Relaxed point defects in BaSrHfSnO6 (F-43m)

Each is one defect in a periodic cell, named by the atoms that it adds and removes. Nearby atoms may have rearranged, and its site needn't be the most stable one. Unless it was free, the lattice is the bulk crystal's, which may come from another functional.

One interstitial Ag atom (AgBa6Hf6O36Sn6Sr6, charge +1), loosely relaxed in r2SCAN:
61
Lattice="8.2417 4.1208 -4.1208 4.1208 -8.2417 -4.1208 -4.1208 -4.1208 -8.2417" pbc="T T T"
Sn 6.175 -6.221 -14.387
O 6.206 -8.259 -14.273
O 8.259 -6.247 -14.226
Ba 4.109 -8.262 -12.368
O 2.061 -6.425 -12.359
O 6.015 -6.034 -12.351
Sr 4.2 -4.09 -12.444
O 1.881 -10.1 -12.344
O 6.284 -2.191 -12.34
Ba 8.238 -4.144 -12.243
Sr 0.083 -8.319 -11.549
O 8.267 -6.266 -10.454
O 2.195 -4.14 -10.532
O 4.143 -2.07 -10.441
O 0.012 -6.17 -10.328
Sn 2.087 -6.19 -10.291
Hf 6.216 -6.238 -10.309
Hf 2.057 -2.056 -10.331
Sn 6.217 -2.053 -10.3
Hf 2.116 -10.366 -10.249
O 4.138 -6.299 -10.177
O 6.241 -4.147 -10.186
O 2.054 -8.266 -10.067
O 0.029 -2.194 -10.123
O 8.264 -2.197 -10.119
Ba 4.136 -4.114 -8.617
O 6.316 -6.342 -8.252
Sr 8.224 -4.134 -8.269
O 2.164 -2.206 -8.267
Sr 4.104 -8.237 -8.242
O 1.934 -5.999 -8.238
Ba -4.102 -4.108 -8.234
Sr 0.052 -4.122 -8.233
O 6.036 -1.868 -8.247
Sr 4.085 -0.049 -8.214
O 6.32 1.88 -8.214
O 4.149 -6.339 -6.381
O 6.393 -4.151 -6.439
O -1.916 -4.134 -6.364
O 2.116 -0.014 -6.375
O 2.11 -8.259 -6.332
O 8.255 -2.073 -6.296
O -0.001 -1.995 -6.292
Hf 2.049 -6.218 -6.18
Sn 6.234 -6.224 -6.181
Hf 6.222 -2.053 -6.183
Sn 2.032 -2.039 -6.195
O 4.12 -1.943 -6.159
Sn 6.2 2.035 -6.162
O 1.858 -4.115 -6.142
O 6.292 -0.023 -5.951
O 8.254 2.026 -6.009
Ag 4.131 -4.156 -5.843
O 2.221 -6.232 -4.104
Ba 0.051 -4.143 -4.09
O 1.937 -1.914 -4.112
Ba 4.148 -0.042 -4.116
O 5.98 2.272 -4.124
O 2.079 -4.127 -2.085
Hf 2.05 -2.027 -2.025
O 2.102 -0.013 -1.875

One interstitial Ag atom (AgBa6Hf6O36Sn6Sr6, charge +3), loosely relaxed in r2SCAN:
61
Lattice="8.2417 4.1208 -4.1208 4.1208 -8.2417 -4.1208 -4.1208 -4.1208 -8.2417" pbc="T T T"
Sn 6.196 -6.203 -14.41
O 6.387 -8.272 -14.28
Ba 4.084 -8.269 -12.366
O 2.059 -6.324 -12.354
O 6.182 -6.141 -12.35
Sr 4.089 -4.205 -12.419
Ba 8.229 -4.13 -12.365
O 6.201 -2.129 -12.356
O 1.998 -10.22 -12.347
O -0.015 -10.091 -10.362
O -0.029 -6.482 -10.4
Hf 6.073 -6.196 -10.383
O 1.84 -4.142 -10.377
O 4.09 -2.3 -10.417
Hf 2.032 -10.324 -10.295
O 5.994 -8.259 -10.297
Sn 2.043 -6.233 -10.279
O 4.099 -6.012 -10.31
O 10.114 -4.131 -10.342
Sn 6.138 -2.064 -10.334
O 5.938 -0.019 -10.324
O 8.235 -6.359 -10.228
O 6.369 -4.143 -10.162
Hf 2.121 -2.108 -10.218
O 2.299 -8.273 -10.115
Sr 8.214 -3.4 -8.359
Sr 4.146 -8.321 -8.262
O 1.936 -6.055 -8.257
Ag 8.203 -6.062 -8.256
O 6.228 -6.279 -8.215
Sr -0.02 -4.198 -8.198
Ba 4.121 -4.134 -8.222
Ba 12.325 -4.125 -8.228
O 1.974 -2.187 -8.248
O 6.143 -1.976 -8.249
Sr 4.173 -0.042 -8.247
O 6.069 1.91 -8.235
O 4.103 -6.428 -6.352
O 8.202 -5.979 -6.278
O 4.09 -1.939 -6.294
Hf 2.072 -6.174 -6.242
O -0.017 -5.988 -6.179
O 6.002 -4.156 -6.218
O -0.038 -2.29 -6.236
O 8.23 -2.203 -6.199
Sn 2.01 -2.103 -6.194
Hf 6.155 -2.098 -6.174
Sn 6.228 2.052 -6.243
Sn 6.089 -6.22 -6.103
O 2.266 -4.143 -6.075
O 10.073 -0.027 -6.146
O 6.32 -0.008 -6.025
O 2.083 -6.21 -4.135
Sr 4.056 -4.228 -4.083
Ba -0.002 -4.075 -4.123
O 1.945 -2.053 -4.111
Ba 4.09 -0.545 -4.09
O 6.066 2.18 -4.133
O -0.016 -1.892 -2.051
Hf 2.028 -2.113 -2.012
O 2.274 -0.02 -1.944

One interstitial Ag atom (AgBa6Hf6O36Sn6Sr6, charge -1), loosely relaxed in r2SCAN:
61
Lattice="8.2417 4.1208 -4.1208 4.1208 -8.2417 -4.1208 -4.1208 -4.1208 -8.2417" pbc="T T T"
O 6.25 -8.273 -14.572
Sn 6.167 -6.239 -14.423
O 4.078 -10.238 -14.255
O 6.134 -4.142 -14.321
O 8.246 -6.229 -14.182
Ba 4.07 -8.253 -12.369
O 6.006 -6.293 -12.384
O 2.283 -6.05 -12.391
Sr 4.212 -4.09 -12.368
Ba 0.001 -12.339 -12.347
O 1.826 -10.302 -12.33
Ba 8.251 -4.171 -12.263
O -0.026 -6.293 -10.517
O 8.258 -6.342 -10.521
O 4.105 -2.187 -10.51
O 6.119 -4.192 -10.441
O 2.078 -8.295 -10.338
Hf 6.199 -6.264 -10.33
Sn 2.036 -6.209 -10.344
Hf 2.017 -2.071 -10.324
Sn 6.211 -2.121 -10.307
Hf 2.112 -10.384 -10.247
O 5.922 -8.247 -10.17
O 4.095 -6.191 -10.2
O 10.25 -4.197 -10.208
O 1.914 -4.146 -10.182
O 6.146 -0.054 -10.222
O 8.239 -2.369 -10.054
Ba 4.091 -4.199 -8.518
Sr 4.048 -0.066 -8.388
Sr 4.058 -8.215 -8.289
O 1.945 -6.404 -8.299
O 6.362 -6.058 -8.261
Sr 8.242 -4.18 -8.255
Sr -0.047 -4.093 -8.342
O 6.079 -2.165 -8.281
O 2.198 -1.883 -8.307
O -1.782 -6.099 -8.203
O 1.572 -4.34 -6.555
O 4.111 -6.312 -6.47
O 8.324 -2.268 -6.498
O -0.051 -2.132 -6.451
O 4.543 -1.052 -6.348
Hf 2.045 -6.224 -6.231
Sn 6.133 -6.148 -6.178
Sn 1.971 -2.089 -6.164
Hf 6.317 -1.874 -6.237
O 6.867 0.064 -6.157
Sn 6.243 2.004 -6.156
O 6.118 -4.075 -6.107
Ag 4.11 -3.332 -5.812
O 8.279 2.178 -5.746
Ba 0.104 -4.189 -4.222
O 2.334 -6.035 -4.144
O -1.794 -2.006 -4.098
Ba 4.049 -0.018 -4.098
O 5.908 1.974 -4.122
O 1.548 -1.931 -3.976
Sr 4.116 -4.387 -3.432
Hf 2 -2.017 -2.033
O 2.158 0.037 -2.007

One interstitial Ag atom (AgBa6Hf6O36Sn6Sr6, charge -3), loosely relaxed in r2SCAN:
61
Lattice="8.2417 4.1208 -4.1208 4.1208 -8.2417 -4.1208 -4.1208 -4.1208 -8.2417" pbc="T T T"
O 5.3 -8.968 -14.735
Sn 6.271 -6.355 -14.469
O 6.187 -4.164 -14.429
O 8.385 -6.229 -13.782
Sr 4.096 -4.249 -12.813
Ba 4.063 -7.95 -12.352
Ba 8.133 -4.154 -12.341
O 1.296 -10.204 -12.247
O 5.839 -5.976 -12.221
O 4.233 -3.337 -10.656
O 1.937 -8.171 -10.495
O 8.203 -6.306 -10.454
O -0.107 -6.183 -10.501
Hf 2.541 -2.198 -10.466
Hf 1.993 -10.285 -10.338
O 6.106 -8.194 -10.257
Sn 1.968 -6.131 -10.301
Sn 5.896 -2.098 -10.333
O 4.074 -0.943 -10.27
Hf 6.134 -6.072 -10.249
O 6.552 -4.115 -10.16
O 10.106 -4.158 -10.068
O 8.165 -2.051 -10.144
O 4.029 -6.259 -10.026
O 1.7 -4.099 -10.028
Ag 0.11 -2.353 -9.478
Sr 4.143 -8.247 -8.366
O 1.768 -6.323 -8.264
O -2.048 -6.147 -8.282
Sr 8.071 -3.967 -8.255
O 5.825 -2.106 -8.276
O 2.286 -1.931 -8.333
Ba 8.183 -0.044 -8.297
O 2.39 -10.047 -8.244
O 6.292 -6.047 -8.199
Ba 4.028 -4.211 -8.178
Sr 4.016 0.037 -8.101
Sr -0.111 -4.611 -7.985
O 3.993 -6.339 -6.53
O 1.895 -4.113 -6.451
O -0.056 -1.886 -6.499
O 8.007 -2.05 -6.416
O 6.023 -0.004 -6.445
Sn 1.953 -2.041 -6.292
Hf 1.969 -6.216 -6.195
O -1.796 -4.072 -6.243
Hf 6.018 -2.047 -6.235
Sn 6.135 2.038 -6.24
Sn 5.998 -6.205 -6.106
O 5.858 -4.066 -6.058
O 8.184 1.886 -6.115
O 3.97 -2.017 -5.988
Ba 4.024 -8.222 -4.327
O 2.298 -5.828 -4.303
O 1.82 -2.171 -4.216
O 6.276 1.666 -4.217
Sr 4.028 -4.02 -4.09
O 6.258 -1.815 -4.135
Ba 4.03 0.045 -4.128
O 1.722 -0.117 -2.3
Hf 1.965 -2.115 -2.152

One interstitial Ag atom (AgBa6Hf6O36Sn6Sr6, charge -2, atomic moments summing to 0.8 μB), loosely relaxed in r2SCAN:
61
Lattice="8.2417 4.1208 -4.1208 4.1208 -8.2417 -4.1208 -4.1208 -4.1208 -8.2417" pbc="T T T"
O 6.18 -8.267 -14.629
Sn 6.151 -6.236 -14.42
O 6.133 -4.129 -14.279
O 8.242 -6.262 -14.153
Ba 4.065 -8.26 -12.394
O 5.99 -6.292 -12.389
O 2.303 -6.043 -12.378
Sr 4.172 -4.131 -12.391
Ba -0.003 -12.317 -12.349
O 1.801 -10.261 -12.334
Ba 8.261 -4.162 -12.232
Sr -0.017 -8.475 -11.544
O 8.255 -6.357 -10.564
O 4.108 -2.177 -10.552
O -0.019 -6.256 -10.465
O 6.139 -4.177 -10.423
Hf 2.123 -10.379 -10.255
O 2.109 -8.288 -10.33
Hf 6.197 -6.253 -10.331
Sn 2.052 -6.201 -10.329
Hf 2.015 -2.076 -10.346
Sn 6.215 -2.108 -10.307
O 5.857 -8.207 -10.183
O 4.102 -6.131 -10.203
O 10.261 -4.208 -10.202
O 1.941 -4.147 -10.169
O 6.149 -0.041 -10.231
O -0.025 -2.094 -10.096
O 8.247 -2.362 -10.015
Ba 4.1 -4.153 -8.501
Sr -0.053 -4.087 -8.359
O 2.244 -1.815 -8.362
Sr 4.093 -0.076 -8.376
Sr 4.059 -8.198 -8.301
O 1.969 -6.459 -8.295
O 6.383 -6.121 -8.278
O 6.019 -2.099 -8.296
O -1.746 -6.081 -8.18
Sr 8.215 -4.163 -8.208
O 1.582 -4.383 -6.633
O 4.128 -6.371 -6.515
O -0.064 -2.152 -6.517
O 8.308 -2.166 -6.495
O 6.415 -4.107 -6.339
O 4.478 -1.099 -6.329
Hf 2.067 -6.222 -6.219
Sn 6.137 -6.128 -6.181
Sn 1.997 -2.044 -6.206
Hf 6.247 -1.939 -6.226
O 6.79 0.048 -6.187
Sn 6.234 1.996 -6.155
Ag 4.033 -3.494 -5.742
O 8.268 2.135 -5.684
Ba 0.115 -4.171 -4.21
O 2.346 -6.015 -4.13
O -1.764 -1.995 -4.104
Ba 4.027 -0.042 -4.09
O 5.87 1.952 -4.133
O 1.535 -1.891 -3.916
Hf 1.987 -2.003 -1.999
O 2.134 0.043 -1.96

One interstitial Ag atom (AgBa6Hf6O36Sn6Sr6, atomic moments summing to 0.8 μB), loosely relaxed in r2SCAN:
61
Lattice="8.2417 4.1208 -4.1208 4.1208 -8.2417 -4.1208 -4.1208 -4.1208 -8.2417" pbc="T T T"
O 6.254 -8.259 -14.542
Sn 6.16 -6.232 -14.413
O 6.127 -4.133 -14.322
O 4.098 -10.247 -14.249
O 8.252 -6.209 -14.168
Ba 4.069 -8.247 -12.372
O 6 -6.256 -12.381
O 2.231 -6.078 -12.389
Sr 4.156 -4.12 -12.424
O 1.827 -10.282 -12.332
Ba 8.259 -4.146 -12.262
O 8.257 -6.399 -10.55
O -0.01 -6.286 -10.464
O 4.115 -2.204 -10.538
O 6.208 -4.164 -10.404
Hf 2.126 -10.376 -10.256
O 2.118 -8.279 -10.311
Sn 2.051 -6.197 -10.329
Hf 6.204 -6.238 -10.336
Hf 2.025 -2.053 -10.328
Sn 6.209 -2.088 -10.319
O 5.903 -8.224 -10.188
O 4.107 -6.145 -10.232
O 10.199 -4.169 -10.197
O 1.928 -4.132 -10.203
O 6.113 -0.036 -10.203
O 8.251 -2.209 -10.078
Ba 4.133 -4.16 -8.585
Sr 4.087 -8.221 -8.289
O 1.937 -6.332 -8.276
O 6.378 -6.071 -8.268
Sr 0.023 -4.125 -8.308
Sr 8.226 -4.136 -8.253
O 6.05 -2.124 -8.277
O 2.233 -1.895 -8.294
Sr 4.102 -0.046 -8.333
O -1.805 -6.075 -8.219
Ba -4.112 -4.116 -8.235
O 4.127 -6.353 -6.457
O 1.768 -4.245 -6.493
O -0.025 -2.166 -6.451
O 8.274 -2.219 -6.437
O 4.269 -1.392 -6.284
Hf 2.068 -6.223 -6.207
Sn 6.159 -6.171 -6.182
O 6.136 -4.102 -6.16
Sn 2.015 -2.005 -6.197
Hf 6.231 -1.967 -6.224
O 6.579 0.027 -6.185
Sn 6.216 2.03 -6.169
O 8.268 2.13 -5.871
Ag 3.978 -3.663 -5.841
Ba 0.084 -4.152 -4.168
O 2.322 -6.037 -4.124
O -1.779 -1.975 -4.101
O 1.726 -1.955 -4.052
Ba 4.089 0.003 -4.093
O 5.94 2.014 -4.127
Sr 4.141 -4.35 -3.369
Hf 2.031 -2.016 -2.036
O 2.172 0.024 -2.026

One interstitial Ag atom (AgBa6Hf6O36Sn6Sr6, charge +2, atomic moments summing to 0.9 μB), loosely relaxed in r2SCAN:
61
Lattice="8.2417 4.1208 -4.1208 4.1208 -8.2417 -4.1208 -4.1208 -4.1208 -8.2417" pbc="T T T"
O 6.21 -8.243 -14.407
Sn 6.156 -6.212 -14.403
O 6.149 -4.119 -14.364
O 8.243 -6.187 -14.185
Ba -0.001 -12.352 -12.356
O 1.829 -10.218 -12.355
Ba 4.093 -8.242 -12.359
O 2.23 -6.173 -12.388
O 5.948 -6.136 -12.372
Sr 4.144 -4.131 -12.439
Ba 8.239 -4.111 -12.293
O 8.254 -6.268 -10.567
O 4.114 -2.153 -10.587
O -0.014 -6.202 -10.437
O 2.043 -4.12 -10.384
Hf 2.038 -2.033 -10.351
Hf 2.098 -10.347 -10.268
O 6.165 -8.239 -10.326
Sn 2.061 -6.184 -10.319
Hf 6.215 -6.209 -10.335
O 6.232 -4.119 -10.347
Sn 6.188 -2.035 -10.33
O 2.071 -8.25 -10.235
O 4.128 -6.265 -10.165
O 6.116 -0.001 -10.247
O 0.008 -2.137 -10.075
O 8.247 -2.099 -10.086
Ba 4.122 -4.095 -8.726
Sr 4.102 -8.216 -8.273
O 6.397 -6.129 -8.26
Sr 0.049 -4.147 -8.307
Sr 8.184 -4.135 -8.265
O 2.282 -2.032 -8.269
O 5.954 -2.028 -8.26
Sr 4.108 -0.014 -8.277
O -1.817 -6.067 -8.24
O 1.885 -6.086 -8.239
O 4.14 -6.225 -6.408
O -0.01 -2.164 -6.438
O 8.236 -2.135 -6.415
O 2.077 -8.229 -6.207
Hf 2.009 -6.227 -6.175
Sn 6.237 -6.231 -6.184
O 2.022 -4.093 -6.186
O 6.246 -4.136 -6.237
Sn 2 -2.007 -6.206
Hf 6.233 -2 -6.207
O 6.215 0.001 -6.166
Sn 6.184 2.063 -6.183
Ag 4.134 -4.137 -5.997
O 4.101 -2.034 -6.009
O 8.231 1.994 -5.913
O 2.288 -6.097 -4.113
Ba 0.025 -4.109 -4.116
O -1.788 -2.003 -4.11
O 1.828 -1.988 -4.126
Ba 4.12 -0.013 -4.127
O 5.89 2.178 -4.144
Sr 4.112 -4.241 -3.376
O 2.02 0.001 -2.076
Hf 2.017 -2.029 -2.045

One O vacancy (Ba6Hf6O35Sn6Sr6, charge +1, atomic moments summing to 0.6 μB), relaxed in r2SCAN:
59
Lattice="8.2417 4.1208 -4.1208 4.1208 -8.2417 -4.1208 -4.1208 -4.1208 -8.2417" pbc="T T T"
Sn 6.208 -6.184 -14.43
O 6.182 -8.261 -14.226
Ba 4.155 -8.225 -12.382
O 5.991 -2.272 -12.38
O 1.966 -10.112 -12.317
O 6.19 -5.97 -12.347
Sr 4.11 -4.152 -12.348
Ba 8.217 -4.086 -12.328
O 2.21 -4.135 -10.495
Hf 2.195 -10.287 -10.289
O 4.114 -6.323 -10.332
Sn 2.052 -6.2 -10.304
Hf 6.187 -6.188 -10.296
Hf 2.069 -2.08 -10.295
Sn 6.165 -2.051 -10.316
O 1.867 -8.276 -10.181
O -0.008 -6.018 -10.181
O 8.235 -6.048 -10.154
O 4.117 -1.97 -10.16
O 6.147 -4.119 -10.132
Sr 0.037 -4.192 -8.3
Sr 8.222 -4.17 -8.255
O 10.12 -2.313 -8.264
O 5.886 1.852 -8.298
Sr 4.185 -8.187 -8.163
O 6.069 -6.376 -8.225
O 2.092 -6.02 -8.25
Ba 4.13 -4.14 -8.243
O 1.915 -2.289 -8.22
O 6.249 -1.902 -8.248
Sr 4.159 -0.13 -8.184
Ba 8.266 -0.025 -8.229
O 2.17 -8.24 -6.407
O -2.042 -4.081 -6.383
O 6.329 -4.12 -6.356
O 2.225 -0.005 -6.408
O -0.021 -6.16 -6.324
O 4.153 -2.134 -6.258
Hf 2.055 -6.176 -6.188
Sn 6.177 -6.176 -6.157
Sn 2.094 -2.058 -6.18
Hf 6.22 -2.058 -6.188
Sn 6.159 2.064 -6.21
O 4.111 -6.086 -6.101
O 8.274 -1.925 -6.063
O 6.139 0.006 -6.061
O 2.047 -4.112 -5.982
O 0.004 -1.912 -6.037
Sr 4.151 -4.04 -4.221
Ba 8.22 4.085 -4.151
O 6.075 -2.242 -4.125
O 2.113 -1.856 -4.134
Ba 4.141 0.017 -4.114
O 6.221 2.205 -4.121
O 2.253 -4.104 -2.329
O -0.018 -2.094 -2.208
Hf 2.064 -2.056 -2.077
O 4.117 1.985 -2.073
O 2.004 0.007 -1.888

One Ba vacancy (Ba5Hf6O36Sn6Sr6, charge -2), relaxed in r2SCAN:
59
Lattice="8.2417 4.1208 -4.1208 4.1208 -8.2417 -4.1208 -4.1208 -4.1208 -8.2417" pbc="T T T"
Sn 6.199 -6.202 -14.449
O 4.129 -10.178 -14.271
O 6.32 -8.237 -14.211
O 8.241 -6.035 -14.242
O 1.893 -10.067 -12.37
Ba 4.12 -8.253 -12.369
O 2.247 -6.217 -12.367
O 5.96 -6.015 -12.369
Sr 4.139 -4.091 -12.412
O -0.006 -6.405 -10.54
O 8.243 -6.401 -10.549
O 4.122 -2.347 -10.481
Hf 2.023 -10.344 -10.351
O 6.029 -8.238 -10.362
O 10.112 -4.123 -10.402
Sn 2.053 -6.185 -10.301
Hf 6.187 -6.179 -10.308
O 1.889 -4.116 -10.349
Hf 2.097 -2.023 -10.349
Sn 6.161 -2.04 -10.333
O 6.078 0.002 -10.293
O 4.125 -6.058 -10.153
O 6.389 -4.118 -10.157
O 8.247 -1.945 -10.163
O 2.259 -8.245 -10.146
Sr 0.007 -4.125 -8.283
Sr 8.238 -4.144 -8.255
O 2.233 -2.113 -8.25
Sr 4.146 0.014 -8.327
Sr 4.08 -8.292 -8.229
Ba 0.005 -8.237 -8.25
O -1.858 -6.275 -8.247
O 6.382 -6.216 -8.248
O 1.838 -6.029 -8.24
Ba 4.116 -4.119 -8.248
O 5.968 -1.912 -8.246
O 4.126 -6.343 -6.493
O -0.001 -2.269 -6.416
O 8.241 -2.267 -6.415
O 6.051 -4.118 -6.266
Sn 6.16 -6.21 -6.163
Sn 2.056 -2.065 -6.192
Hf 6.18 -2.065 -6.192
O 10.163 0.005 -6.234
Sn 6.2 2.08 -6.167
Hf 2.097 -6.223 -6.144
O 8.243 2.13 -6.095
O 2.26 -4.122 -6.05
O 4.125 -1.948 -6.034
O 6.374 -0.002 -6.045
O 2.194 -6.146 -4.125
Sr 4.073 -4.18 -4.107
Ba 0.001 -4.116 -4.133
O -1.9 -2.101 -4.131
O 1.847 -1.913 -4.131
Ba 4.12 -0.005 -4.12
O 5.899 2.153 -4.131
Hf 2.016 -2.023 -2.03
O 2.331 0 -1.973

One Sr vacancy (Ba6Hf6O36Sn6Sr5, charge -3, atomic moments summing to 0.9 μB), loosely relaxed in r2SCAN:
59
Lattice="8.2417 4.1208 -4.1208 4.1208 -8.2417 -4.1208 -4.1208 -4.1208 -8.2417" pbc="T T T"
Sn 6.186 -6.181 -14.423
O 4.122 -10.244 -14.242
O 6.345 -8.243 -14.202
O 1.896 -10.084 -12.408
O 2.125 -6.388 -12.377
O 6.034 -5.962 -12.374
Sr 4.119 -4.12 -12.363
Ba 4.106 -8.259 -12.348
O 6.143 -8.238 -10.529
O 8.189 -6.393 -10.487
O 0.045 -6.301 -10.453
O 1.997 -4.124 -10.484
O 4.134 -2.233 -10.514
Hf 2.066 -10.304 -10.332
O -0.011 -10.213 -10.294
Sn 2.088 -6.21 -10.289
Hf 6.171 -6.197 -10.283
O 4.124 -5.977 -10.316
O 9.921 -3.978 -10.25
Hf 2.052 -2.074 -10.299
Sn 6.199 -2.035 -10.331
O 2.114 -8.262 -10.205
O 6.393 -4.097 -10.117
O 6.075 1.634 -8.385
Ba 0.051 -8.283 -8.257
Sr 8.251 -4.113 -8.27
O 6.009 -1.82 -8.268
O -1.783 -6.331 -8.24
O 6.38 -6.213 -8.25
O 1.875 -5.919 -8.246
Sr -0.05 -4.156 -8.215
Ba 4.129 -4.14 -8.239
O 2.192 -2.208 -8.236
O 10.363 -2.146 -8.229
Sr 4.1 0.015 -8.202
O -2.175 -4.125 -6.517
O 6.143 -4.118 -6.374
O -0.002 -2.263 -6.399
O 8.25 -2.204 -6.333
O 4.107 -6.198 -6.229
Sn 6.162 -6.196 -6.207
Hf 2.061 -6.145 -6.196
Hf 6.177 -2.062 -6.185
Sn 2.04 -2.037 -6.162
Sn 6.217 2.102 -6.227
O -0.007 -5.889 -6.064
O 4.13 -1.951 -6.122
O 2.228 -4.077 -5.985
O 6.34 -0.062 -5.896
O 8.384 1.942 -5.789
Ba 4.078 -8.234 -4.191
Ba 0.016 -4.06 -4.091
Sr 4.101 -4.126 -4.083
O 2.02 -1.973 -4.113
Ba 4.116 -0.001 -4.133
O 5.916 2.284 -4.056
O 2.069 -4.129 -2.214
Hf 2.09 -2.046 -2.069
O 2.242 0.004 -1.838

One Sn vacancy (Ba6Hf6O36Sn5Sr6, charge -4), loosely relaxed in r2SCAN:
59
Lattice="8.2417 4.1208 -4.1208 4.1208 -8.2417 -4.1208 -4.1208 -4.1208 -8.2417" pbc="T T T"
Sn 6.184 -6.197 -14.454
O 6.245 -8.242 -14.389
O 8.243 -6.191 -14.376
O 6.109 -4.162 -14.375
Ba 4.037 -8.32 -12.43
O 6.195 -6.186 -12.415
Sr 4.134 -4.095 -12.372
O 6.143 -2.127 -12.36
O 2.063 -6.134 -12.349
O 2.042 -10.313 -12.227
O 6.172 -8.251 -10.383
O 4.113 -6.161 -10.39
Hf 6.162 -6.199 -10.353
Hf 2.079 -10.284 -10.26
O 2.024 -8.232 -10.324
Sn 2.06 -6.181 -10.296
O 8.241 -6.196 -10.32
O 2.122 -4.125 -10.331
O 6.166 -4.124 -10.333
O 0.15 -2.055 -10.293
Hf 2.124 -2.065 -10.295
O 4.176 -2.069 -10.305
Sn 6.198 -2.058 -10.302
O 6.14 -0.001 -10.272
O 0.01 -6.142 -10.243
Sr -0.35 -3.774 -8.574
O 6.167 -6.202 -8.385
O 2.123 -6.208 -8.254
Sr 4.128 0.01 -8.261
Ba 0.015 -8.225 -8.242
Ba 4.181 -4.207 -8.156
O 2.131 -2.063 -8.236
O 6.145 -1.984 -8.236
O 6.122 1.977 -8.198
Sr 4.443 -7.906 -7.865
Sr 7.873 -4.481 -7.882
O 2.083 -8.239 -6.236
O -0.032 -6.157 -6.191
Hf 2.018 -6.174 -6.187
O 3.993 -6.192 -6.175
O 6.149 -3.974 -6.185
O 0.011 -2.135 -6.234
Sn 2.06 -2.062 -6.18
O 8.239 -2.068 -6.188
Hf 6.162 -2.006 -6.161
O 4.112 -1.948 -6.187
O 8.243 2.033 -6.162
Sn 6.185 2.093 -6.163
O 2.144 -4.105 -6.119
O 6.227 0.055 -6.128
Sr 4.44 -4.49 -4.462
Ba 4.203 -8.16 -4.202
O 2.094 -6.153 -4.121
Ba 0.016 -4.118 -4.134
O 2.005 -2 -4.13
O 6.223 2.07 -4.117
Ba 4.043 0.074 -4.039
Hf 2.079 -2.099 -2.076
O 2.05 -0.132 -2.027

One Sn vacancy (Ba6Hf6O36Sn5Sr6, charge -3, atomic moments summing to 0.9 μB), loosely relaxed in r2SCAN:
59
Lattice="8.2417 4.1208 -4.1208 4.1208 -8.2417 -4.1208 -4.1208 -4.1208 -8.2417" pbc="T T T"
Sn 6.182 -6.207 -14.462
O 4.284 -10.166 -14.382
O 6.49 -8.239 -14.221
Ba 4.05 -8.323 -12.425
O 6.183 -6.02 -12.425
Sr 4.193 -4.118 -12.362
O 6.108 -2.289 -12.364
O 1.99 -6.379 -12.35
O 2.091 -10.192 -12.215
O 5.998 -8.242 -10.486
O 4.119 -5.938 -10.461
O 0.004 -10.066 -10.384
O 8.252 -6.383 -10.354
O 1.927 -4.131 -10.44
O 4.173 -2.326 -10.355
O 5.957 -0.001 -10.369
O 0.013 -6.405 -10.308
Sn 2.068 -6.194 -10.302
Hf 6.171 -6.197 -10.348
Hf 2.128 -2.058 -10.298
Sn 6.192 -2.055 -10.306
Hf 2.086 -10.284 -10.25
O 6.442 -4.106 -10.136
O 2.332 -8.241 -10.045
Sr -0.195 -3.786 -8.475
O 6.131 -6.29 -8.398
Ba 0.009 -8.243 -8.255
O 2.083 -6.022 -8.255
O 10.212 -2.211 -8.257
Ba 4.182 -4.207 -8.199
O 2.108 -2.222 -8.23
O 6.132 -1.835 -8.238
Sr 4.139 0.003 -8.219
O 6.079 1.817 -8.193
Sr 4.394 -8.029 -7.929
Sr 7.885 -4.421 -7.931
O 1.97 -8.217 -6.371
O -0.038 -5.896 -6.315
O 5.993 -3.967 -6.292
O 10.042 -0.049 -6.258
Hf 1.987 -6.144 -6.192
O 0.015 -2.312 -6.223
O 8.226 -2.286 -6.206
Sn 2.066 -2.054 -6.177
Hf 6.149 -2.004 -6.156
O 4.11 -1.737 -6.219
Sn 6.183 2.087 -6.156
O 3.983 -6.297 -6.149
O 2.316 -4.093 -5.966
O 6.444 0.043 -5.915
Sr 4.388 -4.407 -4.391
Ba 4.221 -8.15 -4.22
Ba 0.003 -4.121 -4.124
O 1.993 -1.886 -4.136
O 6.136 2.275 -4.116
Ba 4.008 0.093 -4.001
Hf 2.091 -2.112 -2.075
O -0.014 -1.891 -2.107
O 2.195 -0.165 -1.914

One interstitial O atom (Ba6Hf6O37Sn6Sr6, charge -2), loosely relaxed in r2SCAN:
61
Lattice="8.2417 4.1208 -4.1208 4.1208 -8.2417 -4.1208 -4.1208 -4.1208 -8.2417" pbc="T T T"
O 6.301 -8.237 -14.354
Sn 6.146 -6.173 -14.417
O 4.136 -10.211 -14.274
O 8.216 -6.139 -14.266
O 5.965 -4.156 -14.146
O 2.325 -6.13 -12.353
Ba 8.136 -4.111 -12.384
Sr 4.208 -4.05 -12.401
O 1.909 -10.266 -12.328
Ba 4.151 -8.303 -12.318
O 5.917 -6.157 -12.341
O -0.004 -6.299 -10.557
O 8.228 -6.254 -10.472
O 4.101 -2.195 -10.511
Hf 2.035 -10.338 -10.281
O 2.069 -8.262 -10.317
Sn 2.038 -6.191 -10.312
Hf 6.154 -6.238 -10.285
O 6.18 -4.158 -10.294
O 10.223 -4.132 -10.298
Sn 6.15 -2.098 -10.318
O 6.121 -0.027 -10.285
O 1.961 -4.137 -10.24
Hf 2.062 -2.054 -10.235
O 8.205 -2.144 -10.059
O 4.1 -6.258 -10.035
O 1.823 -6.258 -8.254
Ba -4.086 -4.17 -8.269
Sr 8.25 -4.184 -8.276
Sr 3.765 -8.171 -8.223
O -1.9 -6.173 -8.239
O 6.42 -6.081 -8.224
Sr -0.015 -4.163 -8.235
Ba 4.073 -4.115 -8.207
O 2.24 -2.039 -8.225
O 5.913 -2.038 -8.23
Sr 4.002 -0.069 -8.167
Ba 8.132 -0.099 -8.225
O 1.959 -4.173 -6.463
O 8.208 -2.285 -6.453
O 4.102 -6.304 -6.366
O 2.153 -0.003 -6.441
Hf 2.019 -6.16 -6.162
Sn 6.187 -6.233 -6.174
O -0.018 -2.116 -6.246
Hf 6.16 -2.105 -6.16
Sn 6.163 2.052 -6.177
O 6.046 -4.155 -6.104
O 6.246 -0.023 -6.138
O 8.228 2.091 -6.087
Sn 2.03 -2.068 -5.887
O 4.118 -2.068 -5.943
O 2.24 -6.175 -4.122
Sr 4.272 -4.209 -4.082
O 2.175 -3.181 -4.098
O -1.961 -2.048 -4.11
O 1.746 -0.901 -4.06
Ba 4.165 0.058 -4.104
O 6.015 2.138 -4.114
Hf 2.037 -2.052 -2.345
O 2.272 0.011 -1.739
